Relaxed structures from a DFT study of the N vacancy at the threading mixed (a+c) dislocation in AlN (P63mc)

They can include metastable forms and reference structures, such as a clean host or a free molecule. Learned potentials proposed many of the starting structures, and made any amorphous part.

The defect in the dipole's cell (Al336N335, charge -1), relaxed in r2SCAN:
671
Lattice="18.421 -18.8895 1.8583 18.7425 18.8895 -2.6399 0 0 9.9566" pbc="T T T"
N 13.571 11.817 -1.671
N 22.903 11.656 -1.536
Al 27.491 7.23 -1.408
N 19.845 11.699 -1.407
N 16.723 11.751 -1.433
Al 25.943 9.852 -1.265
N 21.58 14.377 -1.263
N 15.428 14.534 -1.306
N 18.518 14.423 -1.215
Al 26.069 4.575 -1.057
Al 24.437 7.206 -1.082
Al 13.506 9.967 -1.133
Al 15.112 7.216 -0.989
Al 22.88 9.872 -0.993
Al 24.469 12.521 -1.01
N 20.401 17.103 -0.953
Al 23.034 4.521 -0.853
Al 18.261 7.22 -0.877
Al 21.369 7.203 -0.909
Al 16.659 9.931 -0.92
Al 19.792 9.898 -0.879
Al 15.162 12.703 -0.885
N 17.323 17.166 -0.925
Al 27.88 2.017 -0.805
Al 16.832 4.522 -0.796
Al 19.955 4.522 -0.773
Al 18.316 12.608 -0.767
Al 21.416 12.572 -0.807
Al 31.38 1.232 -0.684
Al 24.831 1.852 -0.703
Al 34.47 0.967 -0.628
Al 18.673 1.824 -0.585
Al 21.758 1.821 -0.62
Al 17.017 15.341 -0.551
Al 20.098 15.287 -0.551
Al 26.615 -0.793 -0.45
N 31.875 4.67 -0.292
Al 18.913 18.013 -0.246
Al 28.508 -3.462 -0.15
Al 9.439 0.458 -0.067
Al 33.41 3.691 -0.087
N 7.095 4.417 -0.009
Al 6.551 0.78 0.063
Al 3.492 0.867 0.076
Al 13.179 -3.681 0.239
N 28.995 4.625 0.332
N 8.835 7.101 0.307
Al 5.43 3.539 0.396
N 10.378 4.276 0.489
N 27.445 7.243 0.471
N 10.404 9.909 0.46
N 8.725 -4.67 0.642
Al 8.621 3.44 0.609
N 25.904 9.878 0.619
Al 11.771 -6.377 0.715
Al 30.455 -6.02 0.658
Al 30.564 3.834 0.746
Al 7.196 6.212 0.704
N 11.968 7.123 0.665
N 7.179 -7.279 0.799
N 26.056 4.555 0.824
N 24.418 7.209 0.805
N 13.541 9.934 0.784
Al 29.025 6.385 0.889
N 15.132 7.193 0.925
N 22.858 9.887 0.899
N 24.422 12.559 0.877
Al 10.26 -9.026 0.981
Al 10.279 -3.879 1.009
N 32.661 -1.589 0.961
N 13.677 4.417 0.97
N 23.042 4.509 1.04
N 18.272 7.211 1.027
N 21.368 7.201 0.987
Al 27.477 8.998 1.044
N 16.674 9.926 0.988
N 19.788 9.904 1.021
N 15.182 12.692 1.031
N 27.927 1.944 1.082
N 16.853 4.499 1.112
N 19.972 4.508 1.127
Al 10.365 6.135 1.05
N 18.308 12.623 1.138
N 21.387 12.597 1.09
Al 8.75 -6.419 1.21
N 5.833 -4.577 1.178
N 31.397 1.404 1.211
N 24.857 1.826 1.196
Al 11.941 8.985 1.207
Al 32.376 -3.437 1.334
N 29.555 -0.55 1.302
N 34.49 1.04 1.278
N 12.498 1.618 1.333
N 15.601 1.768 1.314
N 18.694 1.804 1.317
N 21.779 1.805 1.281
Al 25.987 6.339 1.304
N 20.06 15.324 1.349
N 26.637 -0.828 1.442
Al 27.627 3.733 1.376
Al 13.557 6.267 1.428
Al 24.415 8.981 1.375
Al 13.55 11.758 1.404
N 17.005 15.368 1.359
N 7.798 -1.969 1.506
N 20.508 -0.905 1.515
N 23.582 -0.898 1.479
Al 12.157 3.448 1.545
Al 22.931 6.304 1.541
Al 15.085 9.022 1.481
N 4.734 -1.835 1.618
N 11.317 -1.329 1.636
N 14.346 -0.991 1.636
N 17.429 -0.915 1.563
Al 34.272 -0.795 1.648
Al 24.615 3.631 1.624
Al 16.716 6.318 1.605
Al 19.841 6.313 1.637
Al 18.228 9.015 1.598
Al 21.338 8.989 1.562
Al 22.92 11.65 1.553
Al 16.709 11.73 1.627
N 22.321 -14.389 1.719
N 19.203 -14.343 1.736
Al 7.392 -3.751 1.738
N 19.228 -3.612 1.743
N 22.314 -3.617 1.707
N 25.42 -3.594 1.741
N 28.537 -3.473 1.729
Al 31.314 -0.546 1.748
Al 15.318 3.589 1.72
Al 21.547 3.612 1.742
Al 19.842 11.685 1.672
N 18.881 18.056 1.652
N 9.413 0.489 1.796
Al 26.46 0.989 1.838
Al 18.448 3.617 1.773
N 33.388 3.781 1.786
Al 21.569 14.355 1.823
Al 15.396 14.472 1.827
N 16.15 -14.276 1.893
N 20.929 -11.689 1.875
N 24.077 -11.737 1.932
N 22.543 -9.023 1.928
N 20.929 -6.319 1.863
N 24.05 -6.325 1.887
N 16.167 -3.632 1.862
Al 23.364 0.917 1.909
Al 29.549 1.322 1.874
Al 18.5 14.393 1.868
Al 18.83 -17.983 1.965
N 17.834 -11.648 1.977
N 19.426 -8.994 1.957
N 25.688 -9.031 2.048
N 17.838 -6.308 1.958
Al 4.408 -3.645 1.995
N 6.561 0.819 1.953
Al 14.124 0.839 2.012
N 3.514 0.897 1.975
Al 17.191 0.902 1.987
Al 20.275 0.908 1.961
Al 33.022 1.999 2.04
N 16.342 -8.981 2.133
N 27.205 -6.275 2.053
N 13.152 -3.757 2.105
Al 25.178 -1.767 2.138
Al 28.272 -1.676 2.073
Al 17.311 17.128 2.149
Al 20.38 17.074 2.126
Al 20.728 -15.3 2.224
N 14.778 -6.342 2.187
Al 19.008 -1.8 2.198
Al 22.088 -1.8 2.157
Al 11.173 0.527 2.181
Al 17.658 -15.267 2.305
N 14.771 -11.611 2.254
Al 15.941 -1.822 2.281
Al 9.485 -1.479 2.338
Al 6.347 -1.017 2.289
N 5.453 3.573 2.303
Al 22.472 -12.617 2.428
Al 17.733 -4.506 2.448
Al 20.799 -4.507 2.361
Al 23.908 -4.5 2.364
Al 27.095 -4.41 2.438
Al 12.896 -1.967 2.399
Al 3.248 -0.924 2.352
Al 19.372 -12.585 2.456
Al 20.981 -9.904 2.51
N 13.27 -8.976 2.453
Al 19.401 -7.201 2.519
Al 22.5 -7.212 2.479
N 30.419 -6.233 2.55
N 8.634 3.441 2.498
N 30.426 3.729 2.519
Al 16.317 -12.544 2.648
Al 17.9 -9.883 2.62
Al 24.103 -9.928 2.551
Al 25.642 -7.191 2.572
N 11.72 -6.345 2.593
N 7.223 6.227 2.614
N 11.73 -11.604 2.672
Al 27.246 -9.942 2.748
Al 16.344 -7.205 2.693
Al 14.717 -4.552 2.655
Al 8.191 1.599 2.656
Al 5.11 1.744 2.666
Al 2.026 1.801 2.674
N 10.152 -3.663 2.779
Al 31.966 4.615 2.821
N 28.96 6.363 2.769
Al 14.842 -9.86 2.884
N 10.21 -9 2.862
Al 28.791 -7.13 2.865
N 27.428 8.979 2.928
Al 13.298 -12.495 3.045
Al 13.299 -7.213 3.015
Al 30.7 -4.357 2.993
N 10.42 6.132 2.974
N 8.696 -6.365 3.089
Al 11.709 -4.558 3.11
Al 7.099 4.38 3.054
N 11.975 8.97 3.126
N 32.413 -3.338 3.226
N 27.527 3.667 3.242
N 25.932 6.311 3.191
Al 11.792 -9.863 3.271
N 13.585 6.25 3.339
N 24.376 8.966 3.264
N 13.566 11.788 3.312
N 12.142 3.455 3.439
Al 29.093 4.615 3.445
N 22.891 6.282 3.436
Al 8.806 7.097 3.368
N 15.1 9.023 3.393
N 22.903 11.656 3.443
Al 10.268 -7.254 3.457
N 34.268 -0.739 3.542
N 24.55 3.592 3.516
N 16.712 6.305 3.511
N 19.818 6.296 3.537
N 18.228 9.013 3.501
N 21.32 8.983 3.458
Al 10.375 9.923 3.529
N 16.726 11.741 3.537
N 7.294 -3.666 3.604
N 31.324 -0.538 3.62
N 15.298 3.567 3.627
N 21.5 3.582 3.641
Al 10.422 4.308 3.575
Al 27.49 7.231 3.57
N 19.844 11.698 3.572
N 26.418 0.948 3.74
N 18.415 3.592 3.677
Al 11.949 7.141 3.724
Al 25.942 9.852 3.713
N 21.575 14.377 3.718
N 15.363 14.488 3.73
Al 8.845 -4.629 3.759
N 23.315 0.88 3.81
N 29.521 1.291 3.762
N 18.5 14.419 3.771
N 18.853 -17.945 3.866
Al 7.227 -7.263 3.896
N 4.346 -3.599 3.887
N 14.097 0.803 3.907
N 17.155 0.868 3.886
N 20.23 0.875 3.861
N 33.021 2.047 3.922
Al 26.07 4.573 3.921
Al 24.438 7.206 3.896
Al 13.502 9.953 3.855
N 25.146 -1.803 4.039
N 28.253 -1.716 3.987
Al 32.687 -1.635 4.042
Al 13.654 4.463 4.032
Al 15.113 7.212 3.992
Al 22.88 9.872 3.985
Al 24.468 12.52 3.969
N 20.398 17.1 4.028
N 20.747 -15.271 4.126
N 18.966 -1.834 4.096
N 22.049 -1.832 4.057
N 11.155 0.556 4.056
Al 23.036 4.519 4.125
Al 18.262 7.217 4.102
Al 21.37 7.202 4.07
Al 16.662 9.924 4.059
Al 19.793 9.897 4.101
Al 15.158 12.647 4.103
N 17.314 17.156 4.052
N 17.667 -15.228 4.2
N 15.899 -1.861 4.177
N 9.43 -1.377 4.24
N 6.293 -0.963 4.192
Al 27.888 2.013 4.177
Al 16.833 4.521 4.183
Al 19.957 4.521 4.205
Al 18.312 12.602 4.216
Al 21.415 12.571 4.173
N 22.484 -12.596 4.331
Al 5.848 -4.6 4.276
N 17.689 -4.534 4.341
N 20.768 -4.531 4.26
N 23.892 -4.525 4.268
N 12.877 -2.022 4.278
N 3.201 -0.877 4.252
Al 31.388 1.237 4.295
Al 24.84 1.845 4.274
N 19.371 -12.564 4.352
N 20.973 -9.897 4.409
N 19.373 -7.21 4.415
N 22.486 -7.222 4.383
N 27.088 -4.457 4.363
Al 29.579 -0.533 4.394
Al 34.491 0.987 4.357
Al 12.5 1.685 4.403
Al 15.586 1.799 4.389
Al 18.676 1.823 4.393
Al 21.762 1.819 4.358
Al 16.984 15.333 4.434
Al 20.086 15.285 4.43
N 16.303 -12.515 4.534
N 17.878 -9.874 4.512
N 24.11 -9.926 4.458
N 25.642 -7.211 4.486
N 14.654 -4.588 4.539
Al 26.658 -0.82 4.513
N 8.142 1.662 4.547
Al 17.361 -17.039 4.59
N 16.3 -7.216 4.582
Al 7.746 -2.044 4.605
Al 17.417 -0.891 4.641
Al 20.496 -0.888 4.592
Al 23.579 -0.881 4.558
N 1.987 1.844 4.574
N 5.072 1.791 4.566
N 27.271 -9.955 4.666
Al 4.705 -1.868 4.697
Al 11.289 -1.209 4.732
Al 14.335 -0.949 4.712
N 31.881 4.681 4.688
Al 18.904 18.008 4.732
Al 19.242 -14.375 4.818
Al 22.343 -14.417 4.793
N 14.804 -9.861 4.77
N 28.812 -7.149 4.78
Al 19.223 -3.595 4.822
Al 22.312 -3.6 4.78
Al 25.442 -3.571 4.797
N 13.258 -12.495 4.923
N 13.241 -7.239 4.899
Al 20.927 -6.304 4.941
N 30.386 -4.307 4.878
Al 16.17 -3.606 4.947
Al 9.441 0.458 4.911
Al 33.413 3.699 4.893
Al 16.21 -14.315 4.986
Al 20.945 -11.7 4.953
Al 24.074 -11.745 5.001
Al 19.44 -8.991 5.038
Al 22.541 -9.016 5.002
Al 17.847 -6.295 5.041
Al 24.04 -6.305 4.962
N 11.623 -4.637 4.978
Al 28.64 -3.484 4.957
Al 6.554 0.78 5.042
N 7.097 4.419 4.97
Al 17.87 -11.662 5.063
Al 25.672 -9.022 5.114
Al 27.18 -6.243 5.121
Al 3.497 0.868 5.055
N 11.744 -9.88 5.152
Al 16.372 -8.979 5.222
Al 13.179 -3.681 5.217
Al 14.828 -11.63 5.346
N 10.209 -7.283 5.336
Al 14.8 -6.322 5.281
N 28.987 4.637 5.305
N 8.837 7.107 5.287
Al 5.432 3.54 5.375
N 27.443 7.247 5.45
N 10.406 9.928 5.447
Al 13.314 -8.989 5.548
Al 30.353 -6.12 5.497
N 10.379 4.278 5.468
N 8.725 -4.67 5.62
Al 8.622 3.442 5.588
N 11.967 7.128 5.643
N 25.903 9.88 5.598
Al 11.771 -6.377 5.693
Al 30.559 3.863 5.714
Al 7.197 6.215 5.684
Al 11.789 -11.63 5.771
N 7.178 -7.279 5.777
N 26.054 4.557 5.802
N 24.417 7.21 5.783
N 13.522 9.96 5.77
N 32.648 -1.589 5.948
N 13.676 4.42 5.949
Al 29.022 6.392 5.868
N 15.127 7.202 5.904
N 22.856 9.889 5.877
N 24.419 12.56 5.856
Al 10.26 -9.026 5.959
Al 10.278 -3.879 5.988
N 23.041 4.51 6.018
Al 10.365 6.138 6.029
N 18.271 7.213 6.005
N 21.367 7.203 5.965
Al 27.476 9.002 6.023
N 16.671 9.93 5.966
N 19.785 9.907 6
N 15.163 12.669 6.005
Al 32.251 -3.424 6.13
N 27.928 1.95 6.062
N 16.852 4.501 6.091
N 19.971 4.509 6.105
N 18.295 12.622 6.118
N 21.382 12.598 6.069
Al 8.749 -6.419 6.189
N 5.831 -4.577 6.157
N 31.406 1.387 6.195
N 24.855 1.828 6.172
Al 11.937 8.992 6.19
N 29.551 -0.552 6.273
N 34.493 1.03 6.264
N 12.498 1.619 6.311
N 15.601 1.769 6.293
N 18.694 1.806 6.295
N 21.779 1.806 6.258
Al 25.985 6.342 6.283
N 20.033 15.322 6.328
N 16.925 15.363 6.324
N 26.636 -0.827 6.406
Al 27.627 3.738 6.355
Al 13.555 6.271 6.406
Al 24.413 8.983 6.354
Al 13.502 11.817 6.365
N 17.331 -16.991 6.489
N 7.798 -1.97 6.485
N 17.429 -0.914 6.541
N 20.508 -0.904 6.492
N 23.583 -0.896 6.456
Al 12.157 3.449 6.523
Al 22.93 6.306 6.519
Al 15.076 9.038 6.457
Al 21.336 8.991 6.541
Al 22.916 11.652 6.531
N 4.732 -1.836 6.597
N 11.317 -1.329 6.615
N 14.347 -0.991 6.614
Al 34.263 -0.806 6.632
Al 24.613 3.632 6.601
Al 16.713 6.323 6.583
Al 19.839 6.315 6.615
Al 18.224 9.018 6.577
Al 16.695 11.733 6.615
N 18.856 18.049 6.629
N 22.323 -14.388 6.697
N 19.207 -14.34 6.714
Al 7.391 -3.751 6.717
N 19.23 -3.611 6.721
N 22.317 -3.616 6.682
N 25.425 -3.59 6.7
Al 31.306 -0.531 6.734
Al 15.318 3.59 6.699
Al 21.546 3.613 6.72
Al 19.834 11.69 6.651
Al 15.259 14.463 6.736
N 20.93 -6.318 6.842
N 16.168 -3.631 6.84
N 28.555 -3.456 6.831
N 9.413 0.489 6.774
Al 26.457 0.992 6.808
Al 29.552 1.336 6.849
Al 18.447 3.618 6.751
N 33.389 3.778 6.764
Al 18.453 14.398 6.839
Al 21.552 14.357 6.8
Al 18.84 -17.978 6.944
N 16.153 -14.272 6.872
N 20.93 -11.688 6.853
N 24.078 -11.736 6.91
N 19.427 -8.993 6.935
N 22.544 -9.022 6.906
N 17.839 -6.308 6.936
N 24.052 -6.323 6.868
N 6.561 0.819 6.932
Al 20.274 0.909 6.938
Al 23.363 0.918 6.886
N 17.835 -11.647 6.955
N 25.69 -9.029 7.024
N 27.201 -6.267 7.029
Al 4.404 -3.645 6.975
Al 14.124 0.84 6.99
N 3.514 0.896 6.954
Al 17.191 0.902 6.965
Al 33.024 1.996 7.015
N 16.343 -8.979 7.111
N 13.152 -3.756 7.083
Al 22.087 -1.799 7.133
Al 25.174 -1.764 7.11
Al 28.248 -1.633 7.075
Al 17.277 17.117 7.126
Al 20.364 17.073 7.102
Al 20.731 -15.298 7.202
N 14.772 -11.607 7.231
N 14.778 -6.341 7.165
Al 19.008 -1.8 7.175
Al 11.173 0.528 7.16
Al 17.663 -15.261 7.285
Al 20.8 -4.506 7.338
Al 23.906 -4.496 7.338
Al 15.941 -1.821 7.259
Al 9.485 -1.478 7.316
Al 6.346 -1.017 7.268
Al 3.245 -0.925 7.331
N 5.454 3.573 7.282
Al 19.373 -12.583 7.435
Al 22.474 -12.616 7.407
N 13.27 -8.975 7.432
N 30.399 -6.122 7.422
Al 17.734 -4.505 7.426
Al 27.047 -4.412 7.428
Al 12.896 -1.967 7.377
Al 20.982 -9.903 7.488
Al 24.105 -9.927 7.529
Al 19.402 -7.2 7.497
Al 22.501 -7.211 7.459
N 8.635 3.442 7.477
N 30.424 3.725 7.483
Al 16.319 -12.541 7.626
Al 17.9 -9.881 7.599
Al 25.643 -7.191 7.555
N 11.719 -6.345 7.571
Al 14.717 -4.552 7.633
Al 8.191 1.599 7.635
Al 5.11 1.744 7.645
N 7.225 6.23 7.593
N 11.73 -11.601 7.651
Al 27.248 -9.933 7.731
Al 16.345 -7.204 7.671
Al 2.025 1.799 7.652
N 28.961 6.361 7.749
N 10.209 -8.999 7.84
Al 28.804 -7.092 7.837
N 10.151 -3.663 7.758
Al 31.965 4.609 7.798
Al 14.843 -9.858 7.863
N 27.428 8.978 7.906
Al 13.3 -12.486 8.025
Al 13.299 -7.212 7.993
Al 30.223 -4.278 8.048
N 32.099 -3.477 8.047
Al 7.099 4.382 8.032
N 10.421 6.135 7.952
N 8.694 -6.364 8.068
Al 11.708 -4.557 8.088
N 11.978 8.978 8.106
Al 11.792 -9.86 8.249
N 27.527 3.672 8.22
N 25.931 6.312 8.169
N 24.376 8.967 8.242
N 13.584 6.253 8.317
Al 8.81 7.103 8.346
Al 10.268 -7.253 8.435
N 12.142 3.456 8.417
Al 29.098 4.611 8.426
N 22.89 6.283 8.414
N 15.101 9.03 8.366
N 21.319 8.984 8.437
N 34.21 -0.783 8.52
N 24.547 3.597 8.493
N 16.711 6.307 8.489
N 19.816 6.298 8.516
N 18.226 9.016 8.48
Al 10.388 9.95 8.502
N 7.291 -3.666 8.583
N 31.288 -0.548 8.605
N 15.297 3.568 8.606
N 21.498 3.584 8.619
Al 10.423 4.31 8.552
Al 8.843 -4.628 8.738
N 26.402 0.961 8.711
N 29.516 1.301 8.738
N 18.413 3.593 8.655
Al 11.95 7.146 8.703
N 18.853 -17.949 8.846
N 20.227 0.877 8.839
N 23.308 0.884 8.788
Al 7.225 -7.262 8.875
N 4.336 -3.599 8.866
N 14.096 0.804 8.885
N 17.153 0.868 8.864
N 33.012 2.038 8.895
N 22.038 -1.832 9.034
N 25.122 -1.797 9.014
Al 32.599 -1.698 9.015
N 28.188 -1.645 8.962
N 11.154 0.557 9.035
Al 13.653 4.465 9.009
N 20.748 -15.272 9.105
N 18.961 -1.834 9.074
N 17.668 -15.231 9.18
N 20.758 -4.532 9.237
N 23.86 -4.524 9.243
N 15.897 -1.861 9.155
N 9.428 -1.376 9.217
N 6.288 -0.963 9.17
N 3.191 -0.879 9.23
N 19.372 -12.564 9.331
N 22.485 -12.596 9.309
Al 5.842 -4.599 9.254
N 17.685 -4.535 9.319
N 26.961 -4.467 9.325
N 12.876 -2.022 9.256
N 20.973 -9.898 9.388
N 24.112 -9.927 9.437
N 19.372 -7.211 9.393
N 22.485 -7.224 9.361
Al 29.549 -0.519 9.385
Al 12.5 1.685 9.381
Al 15.585 1.8 9.367
N 16.303 -12.516 9.512
N 17.877 -9.875 9.491
N 25.644 -7.215 9.467
N 14.653 -4.588 9.517
Al 23.563 -0.877 9.537
N 8.14 1.661 9.525
N 5.068 1.79 9.544
Al 17.362 -17.043 9.57
N 27.278 -9.945 9.647
N 16.299 -7.217 9.56
Al 7.743 -2.043 9.583
Al 17.414 -0.891 9.619
Al 20.489 -0.887 9.571
N 1.98 1.841 9.552
N 14.804 -9.862 9.748
Al 4.698 -1.868 9.674
Al 11.288 -1.209 9.71
Al 14.334 -0.948 9.691
Al 19.242 -14.376 9.797
Al 22.343 -14.417 9.771
N 28.853 -7.097 9.762
Al 19.217 -3.595 9.801
Al 22.294 -3.599 9.76
Al 25.387 -3.564 9.793
N 13.258 -12.498 9.903
Al 20.945 -11.701 9.932
N 13.241 -7.239 9.877
Al 20.925 -6.305 9.919
Al 24.039 -6.304 9.938
Al 16.168 -3.606 9.926
Al 16.21 -14.316 9.964
Al 17.87 -11.663 10.042
Al 24.074 -11.745 9.979
Al 19.44 -8.991 10.017
Al 22.542 -9.017 9.98
Al 17.846 -6.296 10.02
N 11.623 -4.637 9.956
N 11.744 -9.881 10.131
Al 25.673 -9.021 10.094
Al 27.182 -6.231 10.098
Al 16.371 -8.979 10.201
Al 14.828 -11.632 10.326
N 10.21 -7.283 10.314
Al 14.8 -6.322 10.26
Al 13.314 -8.99 10.526
Al 11.79 -11.631 10.75
N 17.317 -17.003 11.467
